Relaxed structures from a DFT study of the aqueous oxidation of the Si-H bond of Si(AsH2)(SiH3)(OH)-H (a cluster model of silicon with arsenic) by H2O2; 3 further explicit waters

They can include metastable forms and fragments. Learned potentials proposed many of the starting structures.

The reactants' complex (1 As, 15 H, 6 O and 2 Si atoms, singlet), relaxed in B3LYP-D4 in a continuum of water:
24
pbc="F F F"
O -1.238 0.565 0.025
Si -1.072 -0.09 -1.502
Si -1.582 1.502 -3.152
As 1.149 -0.925 -1.755
H -2.011 -1.239 -1.554
O -1.281 -0.939 2.257
O -1.058 -2.27 1.746
O 1.647 -2.235 1.507
O 0.778 2.05 0.915
O 1.205 0.165 2.871
H 1.775 -1.992 0.572
H -2.967 2.034 -3.026
H -1.431 0.896 -4.502
H -0.633 2.643 -3.042
H 1.721 0.432 -2.152
H 0.91 -1.357 -3.197
H -1.358 -0.394 1.424
H -0.51 1.189 0.32
H -0.065 -2.31 1.654
H 1.755 -1.391 1.998
H 1.056 1.45 1.649
H 1.515 2.038 0.284
H 1.406 0.376 3.796
H 0.29 -0.198 2.864

The products' complex (1 As, 15 H, 6 O and 2 Si atoms, singlet), relaxed in B3LYP-D4 in a continuum of water:
24
pbc="F F F"
O -0.552 -2.05 0.246
Si -1.113 -0.714 1.045
Si -2.726 -1.435 2.586
As -1.967 0.807 -0.586
H 0.917 0.291 1.415
O 0.086 0.04 1.895
O 2.341 0.549 0.476
O 2.115 2.547 -1.328
O 0.683 0.807 -2.917
O 1.55 -1.33 -1.343
H 0.189 -1.902 -0.395
H -2.165 -2.384 3.586
H -3.84 -2.11 1.869
H -3.283 -0.263 3.313
H -3.25 0.01 -0.795
H -2.592 1.735 0.449
H 1.522 3.262 -1.052
H 3.186 0.584 0.949
H 1.586 2.004 -1.966
H 2.312 1.355 -0.108
H -0.207 0.947 -2.544
H 0.993 -0.014 -2.47
H 2.014 -0.752 -0.687
H 2.202 -1.984 -1.638

An intermediate (1 As, 15 H, 6 O and 2 Si atoms, singlet), relaxed in B3LYP-D4 in a continuum of water:
24
pbc="F F F"
O -0.482 0.816 -1.681
Si -0.654 -0.838 -1.298
Si 0.931 -2.014 -0.002
As 0.569 -1.628 -3.425
H -1.885 -1.526 -1.776
O -2.74 0.349 0.079
O -1.488 -0.38 0.29
O 1.59 0.292 3.266
O -0.446 1.22 1.941
O 0.314 2.74 0.041
H -0.055 0.954 -2.54
H 0.825 -1.942 1.484
H 0.844 -3.456 -0.371
H 2.302 -1.554 -0.364
H -0.285 -0.775 -4.366
H 1.716 -0.615 -3.426
H -3.393 -0.284 0.426
H 1.52 0.451 4.221
H -0.846 0.484 1.32
H -0.245 3.525 -0.073
H 1.647 -0.674 3.175
H 0.342 0.839 2.457
H -0.097 1.922 1.275
H 0.015 2.095 -0.654
